Relaxed structures: amorphous Zr70Al30 oxide

A learned potential made each cell by melting and quenching, and DFT then relaxed it at 0 K.

A cell of the glass, with its volume free (Al10O63Zr24), relaxed in r2SCAN+rVV10:
97
Lattice="10.5991 0 0 0 10.5991 0 0 0 10.5991" pbc="T T T"
Al 4.806 5.672 0.278
Zr 3.851 0.239 0.391
O 10.341 0.757 0.416
Al 9.043 7.422 0.354
O 4.826 3.9 0.496
Zr 8.325 0.028 0.735
O 2.702 2.262 0.929
O 1.803 7.903 0.915
Al 8.142 3.247 1.151
O 10.237 6.087 1.196
Zr 6.081 8.329 1.172
O 7.714 6.995 1.4
O 9.876 3.311 1.485
O 9.745 9.103 1.49
O 1.979 10.421 1.532
O 4.163 9.015 1.552
O 7.653 1.657 1.717
Zr 0.778 1.934 1.699
O 5.365 6.207 1.846
O 4.846 1.086 1.907
O 7.097 9.811 2.207
Zr 4.268 3.016 2.285
Al 2.52 8.817 2.329
O 7.766 4.396 2.479
Al 7.116 6.053 2.736
O 3.51 4.848 3.029
Zr 10.03 4.938 2.981
O 10.538 0.771 3.247
Al 10.186 9.579 3.19
O 0.902 3.426 3.27
Zr 6.191 0.572 3.407
O 6.297 7.652 3.411
O 1.065 8.737 3.547
O 5.749 2.645 3.57
O 2.974 2.351 3.759
Zr 4.551 6.515 3.771
O 8.588 6.329 3.906
O 3.362 8.122 3.859
O 0.973 5.838 4.158
O 6.052 5.223 4.332
O 4.466 0.142 4.5
Zr 7.347 3.493 4.471
O 9.352 3.555 4.513
O 9.016 9.351 4.505
Zr 2.343 4.23 4.62
O 7.647 1.41 4.664
Zr 0.103 2.003 4.939
Zr 7.662 7.818 4.971
Zr 1.666 7.581 5.149
Al 3.519 1.464 5.217
O 6.654 9.69 5.152
O 3.298 5.875 5.515
Al 8.222 0.024 5.619
O 1.835 0.998 5.697
O 4.079 3.098 5.923
O 5.421 7.265 5.856
Zr 4.706 9.264 6.029
O 1.022 3.544 6.075
O 9.768 0.856 6.214
O 6.869 4.015 6.311
O 0.142 7.799 6.315
Zr 5.156 5.128 6.524
O 2.716 8.99 6.492
O 8.051 7.536 6.933
O 4.136 0.714 6.96
O 7.872 10.507 7.353
O 9.363 4.939 7.487
Zr 1.972 0.203 7.608
Al 4.502 2.394 7.627
O 6.295 2.289 7.931
Zr 9.874 6.869 7.858
O 5.643 9.164 7.85
Al 9.279 0.775 8.083
Zr 0.472 3.782 8.053
O 6.291 5.623 8.104
O 9.45 2.564 8.208
O 4.136 4.102 8.17
O 1.979 2.213 8.301
Zr 7.712 3.902 8.301
O 1 5.851 8.378
O 0.152 10.413 8.513
Zr 6.813 7.533 8.648
Zr 6.28 0.386 8.675
O 4.331 1.622 9.403
O 8.462 6.553 9.395
O 8.091 0.844 9.542
O 2.546 10.026 9.485
O 10.524 7.844 9.748
Zr 3.113 3.453 9.838
O 1.118 3.999 10.064
O 5.452 7.128 10.105
O 7.629 3.828 10.221
O 7.784 8.773 10.273
O 3.121 5.572 10.427
Zr 1.213 6.193 10.458
Zr 0.816 9.591 10.508
O 5.727 10.163 10.46

A cell of the glass, with its volume free (Al10O63Zr24), relaxed in r2SCAN+rVV10:
97
Lattice="10.5082 0 0 0 10.5082 0 0 0 10.5082" pbc="T T T"
Zr 4.327 2.466 0.092
O 0.328 9.991 0.088
O 4.757 4.522 0.175
Zr 1.028 3.605 0.646
Zr 8.672 5.535 0.669
O 2.775 9.614 0.813
O 2.545 2.131 1.05
Zr 9.344 8.779 1.103
Zr 6.822 0.767 1.267
O 3.982 7.143 1.276
Al 3.854 5.439 1.385
Zr 1.423 0.488 1.6
O 0.053 2.003 1.632
O 5.325 2.195 1.841
O 9.966 6.826 1.838
O 2.277 4.703 1.906
O 8.582 0.07 2.013
O 5.559 9.955 2.029
O 7.177 5.234 2.091
O 9.875 4.348 2.176
O 7.721 2.501 2.259
Zr 3.956 8.743 2.349
Al 9.381 2.701 2.728
O 0.125 9.533 2.704
O 4.586 4.699 2.79
O 8.142 8.303 2.832
Zr 6.18 3.502 3.209
O 2.385 0.031 3.312
Al 10.034 5.798 3.305
Zr 7.013 6.734 3.457
Al 3.069 4.09 3.633
Al 8.764 9.808 3.602
O 5.32 7.808 3.653
O 2.564 7.949 3.88
Al 1.235 9.14 4.014
O 1.852 2.866 4.145
O 7.275 0.013 4.415
O 8.621 5.714 4.35
O 9.534 2.439 4.47
O 4.35 2.867 4.529
O 0.687 5.226 4.472
O 3.125 5.515 4.715
O 0.212 7.776 4.756
O 6.136 5.336 4.917
Al 1.714 6.625 4.894
O 6.945 2.717 4.973
Zr 2.798 1.23 5.065
Zr 5.964 9.171 5.104
O 9.614 10.228 5.103
O 4.131 9.995 5.195
O 7.361 7.702 5.322
Al 4.589 5.922 5.545
Zr 0.355 3.508 5.702
O 1.674 9.758 5.664
Zr 8.221 1.279 5.845
Al 3.101 8.732 6.123
O 4.546 7.567 6.178
Zr 7.958 5.962 6.343
O 1.385 1.828 6.438
Zr 5.44 3.017 6.383
Zr 10.28 8.915 6.538
O 1.995 7.226 6.6
O 3.9 1.58 6.797
O 9.525 4.726 6.846
O 4.466 4.834 6.94
O 6.532 1.383 7.126
O 1.686 4.276 7.115
O 6.142 9.317 7.121
O 9.43 2.146 7.25
O 7.023 4.205 7.363
O 9.07 7.459 7.377
O 8.705 10.076 7.536
O 6.529 6.776 7.927
O 3.561 9.168 7.869
Al 5.023 7.921 7.969
Zr 2.332 2.498 8.141
O 0.714 9.852 8.105
Zr 5.117 0.335 8.29
Zr 2.275 5.895 8.286
O 4.786 3.035 8.603
Zr 8.734 3.66 8.565
Zr 7.649 8.548 8.657
Zr 5.567 5.018 8.827
O 4.105 6.568 8.806
Zr 9.695 0.66 9.073
O 3.285 0.938 9.258
O 0.745 2.086 9.364
O 1.487 7.344 9.397
O 5.718 8.934 9.362
Zr 2.107 9.219 9.421
O 2.376 4.149 9.586
O 8.469 2.079 9.747
O 7.412 4.775 9.78
O 5.802 1.089 10.043
O 10.045 4.565 9.974
O 8.266 9.911 10.116
O 8.414 7.381 10.32

A cell of the glass, with its volume free (Al10O65Zr25), relaxed in r2SCAN+rVV10:
100
Lattice="10.509 0 0 0 10.509 0 0 0 10.509" pbc="T T T"
Zr 7.858 0.189 0.235
O 3.004 5.814 0.236
O 4.816 9.36 0.264
Al 8.639 7.991 0.356
O 1.718 8.22 0.358
Zr 0.997 10.305 0.518
Zr 7.76 5.004 0.599
O 8.975 3.275 0.679
Zr 3.67 7.792 0.689
Zr 2.323 3.851 0.796
Al 4.339 0.446 0.995
O 6.08 1.122 0.964
O 9.527 6.573 0.985
O 3.749 2.303 1.312
O 9.824 9.319 1.266
O 7.352 8.791 1.386
O 2.788 10.122 1.611
O 6.47 3.52 1.753
O 0.372 1.046 1.985
O 8.335 1.019 2.195
O 1.272 5.899 2.249
O 7.103 6.132 2.244
O 4.777 7.1 2.256
Zr 9.693 2.685 2.53
O 3.474 4.499 2.547
Al 6.443 7.79 2.521
Al 10.127 6.214 2.599
O 1.365 3.263 2.71
Zr 5.41 5.007 2.817
O 9.363 4.675 2.899
O 4.56 0.601 2.967
Zr 6.495 1.697 3.022
Zr 9.897 10.154 3.268
Zr 3.32 2.37 3.379
Al 2.864 10.07 3.4
Al 1.976 4.94 3.631
O 1.156 9.408 3.763
O 5.185 3.031 4.026
O 8.03 3.03 4.043
O 9.556 6.842 4.124
O 6.144 8.21 4.208
O 2.374 0.977 4.513
O 9.977 1.435 4.468
O 7.093 0.697 4.632
O 2.575 6.311 4.604
O 3.598 9.093 4.642
O 8.718 9.206 4.569
O 5.36 5.521 4.719
O 2.778 3.596 4.948
O 0.626 4.613 4.971
Zr 9.071 4.843 5.05
Zr 4.324 7.284 5.327
Al 8.302 1.872 5.477
Al 9.539 7.926 5.546
Zr 6.858 9.403 5.688
Zr 0.935 2.529 5.754
Zr 2.07 9.683 6.044
Zr 4.747 3.777 6.057
O 9.446 3.136 6.239
O 0.184 8.969 6.414
O 6.825 2.636 6.51
Zr 1.631 6.044 6.473
O 10.03 6.353 6.493
O 7.719 5.267 6.567
O 2.571 7.806 6.607
O 3.688 5.462 6.749
O 5.43 8.132 6.834
O 5.722 0.117 6.88
O 8.398 0.621 6.931
O 1.046 0.843 6.871
O 8.242 8.26 6.862
O 3.72 2.416 7.045
Al 6.831 1.184 7.746
Al 7.25 3.9 7.742
O 3.224 10.192 7.66
O 1.055 3.162 7.774
O 5.596 4.517 7.854
Zr 8.487 6.584 8.05
Zr 9.784 9.954 8.024
Zr 2.563 1.578 8.435
O 1.932 5.889 8.477
Zr 4.914 9.471 8.518
Zr 4.045 5.517 8.825
O 8.59 4.493 8.874
O 10.143 7.27 8.94
O 6.851 2.514 9
O 0.976 10.13 9.065
O 6.632 10.487 9.117
Zr 10.162 3.006 9.35
O 4.348 7.491 9.253
O 9.328 1.125 9.55
O 8.674 9.173 9.538
O 3.517 3.571 9.562
O 4.132 0.997 9.691
O 7.617 6.753 9.904
O 1.384 2.006 10.226
Zr 0.931 6.48 10.194
Zr 5.349 2.853 10.342
O 0.606 4.464 10.418
O 5.731 4.882 10.419
